Relaxed structures from a DFT study of one O atom on free-standing pristine monolayer 1H-MoS2

They can include metastable forms, forms that only their symmetry keeps from distorting, and reference structures, such as a clean host or a free molecule. Many lattices were held, and may come from another functional. Learned potentials proposed many of the starting structures, and made any amorphous part.

A sheet (27 Mo, 1 O and 54 S atoms), relaxed in r2SCAN+rVV10:
82
Lattice="14.2902 8.2505 0 -14.2902 8.2505 0 0 0 17" pbc="T T F"
S -1.593 0.939 6.255
S 1.59 0.939 6.255
S -6.351 3.667 6.277
S -3.179 3.673 6.276
S -0.002 3.674 6.276
S 3.176 3.673 6.276
S 6.349 3.667 6.277
S -11.094 6.409 6.255
S -7.933 6.416 6.276
S -4.764 6.418 6.28
S -1.59 6.418 6.278
S 1.587 6.418 6.278
S 4.763 6.417 6.279
S 7.932 6.416 6.276
S 11.092 6.409 6.255
S -9.526 9.168 6.275
S -6.352 9.166 6.278
S -3.181 9.163 6.277
S -0.002 9.166 6.276
S 3.178 9.163 6.277
S 6.351 9.166 6.277
S 9.524 9.168 6.275
S -4.77 11.913 6.276
S -1.607 11.903 6.256
S 1.604 11.903 6.256
S 4.768 11.914 6.275
S -0.001 14.668 6.275
Mo -3.174 1.838 7.83
Mo -0.002 1.834 7.825
Mo 3.171 1.837 7.831
Mo -7.938 4.583 7.836
Mo -4.765 4.584 7.838
Mo -1.59 4.585 7.837
Mo 1.588 4.586 7.837
Mo 4.763 4.584 7.838
Mo 7.936 4.583 7.836
Mo -9.525 7.329 7.831
Mo -6.352 7.334 7.839
Mo -3.177 7.333 7.839
Mo -0.001 7.334 7.837
Mo 3.174 7.334 7.839
Mo 6.35 7.334 7.838
Mo 9.523 7.329 7.831
Mo -12.673 7.352 7.805
Mo 12.67 7.352 7.805
Mo -7.94 10.084 7.836
Mo -4.766 10.082 7.837
Mo -1.594 10.085 7.832
Mo 1.591 10.084 7.831
Mo 4.764 10.082 7.836
Mo 7.938 10.084 7.836
Mo -3.177 12.834 7.827
Mo -0.001 12.798 7.806
Mo 3.175 12.834 7.826
S -0.001 14.668 9.276
S -3.176 3.666 9.396
S -0.001 3.662 9.392
S 3.174 3.666 9.396
S 6.351 3.666 9.397
S -11.119 6.418 9.387
S -7.941 6.416 9.396
S -4.764 6.417 9.399
S -1.588 6.417 9.398
S 1.585 6.417 9.398
S 4.762 6.417 9.398
S 7.939 6.416 9.396
S 11.117 6.419 9.387
S -12.705 9.163 9.386
S -9.531 9.166 9.391
S -6.353 9.168 9.398
S -3.177 9.168 9.397
S -0.001 9.17 9.392
S 3.174 9.168 9.396
S 6.351 9.168 9.397
S 9.528 9.166 9.39
S 12.702 9.163 9.386
S -4.762 11.919 9.392
S -1.586 11.92 9.387
S 1.584 11.92 9.387
S 4.759 11.92 9.392
S 7.937 11.916 9.397
O -0.002 14.669 10.745

A sheet (27 Mo, 1 O and 54 S atoms), relaxed in r2SCAN+rVV10:
82
Lattice="14.2902 8.2505 0 -14.2902 8.2505 0 0 0 17" pbc="T T F"
S -3.186 3.672 6.675
S 6.333 3.679 6.697
S -11.115 6.421 6.711
S -7.949 6.422 6.671
S -4.768 6.428 6.651
S -1.589 6.433 6.673
S 1.577 6.377 6.724
S 4.743 6.399 6.698
S 7.936 6.418 6.682
S 11.144 6.444 6.723
S 3.155 9.15 6.679
S 6.333 9.149 6.662
S -9.531 9.166 6.711
S -6.344 9.18 6.66
S -3.169 9.191 6.662
S -0.003 9.168 6.681
S 9.512 9.159 6.673
S -4.758 11.942 6.68
S -1.582 11.943 6.698
S 1.567 11.928 6.697
S 4.754 11.904 6.66
S 7.926 11.914 6.651
S -1.57 0.945 6.776
S -0.017 3.636 6.777
S 3.152 3.638 6.761
S 0.014 14.703 6.761
S 1.542 0.943 6.957
Mo -4.785 4.595 8.214
Mo 7.937 4.59 8.244
Mo -6.346 7.34 8.216
Mo 6.341 7.329 8.24
Mo -3.187 7.354 8.218
Mo -7.91 10.083 8.241
Mo -4.758 10.097 8.224
Mo -1.589 10.095 8.239
Mo 1.58 10.082 8.243
Mo 4.754 10.072 8.224
Mo 7.914 10.083 8.218
Mo 3.19 12.81 8.24
Mo 6.347 12.825 8.216
Mo -1.629 4.627 8.257
Mo 1.567 4.575 8.326
Mo 4.752 4.586 8.279
Mo -9.508 7.322 8.261
Mo -0.012 7.343 8.251
Mo 3.166 7.33 8.257
Mo 9.513 7.338 8.251
Mo 12.699 7.355 8.326
Mo 11.056 10.097 8.256
Mo -3.177 12.843 8.258
Mo -0.008 12.842 8.28
Mo -0.11 1.896 8.445
Mo -11.027 10.074 8.354
Mo 1.64 15.513 8.354
S -3.233 3.699 9.8
S -7.908 6.399 9.788
S -4.772 6.427 9.775
S 1.574 6.446 9.835
S 4.762 6.43 9.819
S 7.926 6.419 9.805
S 11.083 6.413 9.835
S -1.625 6.465 9.803
S -6.321 9.163 9.787
S -3.182 9.178 9.787
S -0.009 9.177 9.804
S 3.172 9.171 9.8
S 6.338 9.167 9.787
S 9.466 9.174 9.803
S -7.923 11.918 9.81
S -4.769 11.916 9.801
S -1.599 11.911 9.819
S 1.595 11.903 9.81
S 4.78 11.892 9.787
S 7.925 11.918 9.775
S 3.256 14.568 9.85
S 3.183 3.675 9.878
S -0.102 3.803 9.874
S -9.4 9.146 9.85
S 12.532 9.186 9.874
S -0.003 14.658 9.879
S -12.203 8.879 10.139
O 0.749 1.399 10.349

A sheet (27 Mo, 1 O and 54 S atoms), relaxed in r2SCAN+rVV10:
82
Lattice="14.2902 8.2505 0 -14.2902 8.2505 0 0 0 17" pbc="T T F"
S -1.719 0.992 6.905
S 1.717 0.992 6.905
S -6.359 3.67 6.94
S -3.196 3.697 6.941
S -0.001 3.71 6.912
S 3.194 3.698 6.942
S 6.356 3.671 6.94
S -11.078 6.396 6.912
S -7.931 6.415 6.94
S -4.769 6.426 6.936
S -1.592 6.425 6.941
S 1.59 6.426 6.94
S 4.767 6.426 6.936
S 7.928 6.415 6.94
S 11.076 6.396 6.912
S -9.491 9.169 6.941
S -6.342 9.166 6.936
S -3.182 9.159 6.936
S -0.001 9.159 6.94
S 3.18 9.159 6.936
S 6.34 9.166 6.936
S 9.489 9.168 6.941
S -4.771 11.91 6.941
S -1.606 11.885 6.941
S 1.604 11.885 6.941
S 4.768 11.91 6.94
S -0.001 14.517 6.905
O -0.001 0 8.498
Mo -3.246 1.873 8.5
Mo -0.001 1.949 8.5
Mo 3.244 1.873 8.5
Mo -7.939 4.583 8.5
Mo -4.777 4.604 8.5
Mo -1.584 4.598 8.5
Mo 1.582 4.599 8.501
Mo 4.775 4.604 8.501
Mo 7.937 4.583 8.5
Mo -12.604 7.276 8.5
Mo -9.517 7.322 8.5
Mo -6.348 7.339 8.5
Mo -3.183 7.334 8.5
Mo -0.001 7.335 8.5
Mo 3.181 7.335 8.501
Mo 6.346 7.339 8.501
Mo 9.515 7.322 8.501
Mo 12.602 7.276 8.5
Mo -7.916 10.085 8.501
Mo -4.762 10.077 8.501
Mo -1.6 10.062 8.5
Mo 1.598 10.062 8.5
Mo 4.76 10.078 8.5
Mo 7.913 10.085 8.5
Mo -3.192 12.831 8.5
Mo -0.001 12.753 8.5
Mo 3.19 12.831 8.5
S -1.718 0.991 10.095
S 1.716 0.992 10.095
S -6.359 3.67 10.061
S -3.196 3.697 10.059
S -0.001 3.709 10.089
S 3.194 3.698 10.06
S 6.356 3.671 10.061
S -11.079 6.396 10.088
S -7.931 6.415 10.06
S -4.769 6.426 10.065
S -1.592 6.425 10.06
S 1.59 6.426 10.061
S 4.766 6.426 10.065
S 7.929 6.415 10.061
S 11.077 6.396 10.089
S -9.492 9.168 10.059
S -6.342 9.166 10.065
S -3.183 9.158 10.065
S -0.001 9.159 10.061
S 3.18 9.159 10.065
S 6.34 9.166 10.065
S 9.489 9.168 10.059
S -4.771 11.91 10.06
S -1.606 11.885 10.059
S 1.604 11.885 10.059
S 4.768 11.91 10.06
S 0 14.518 10.094
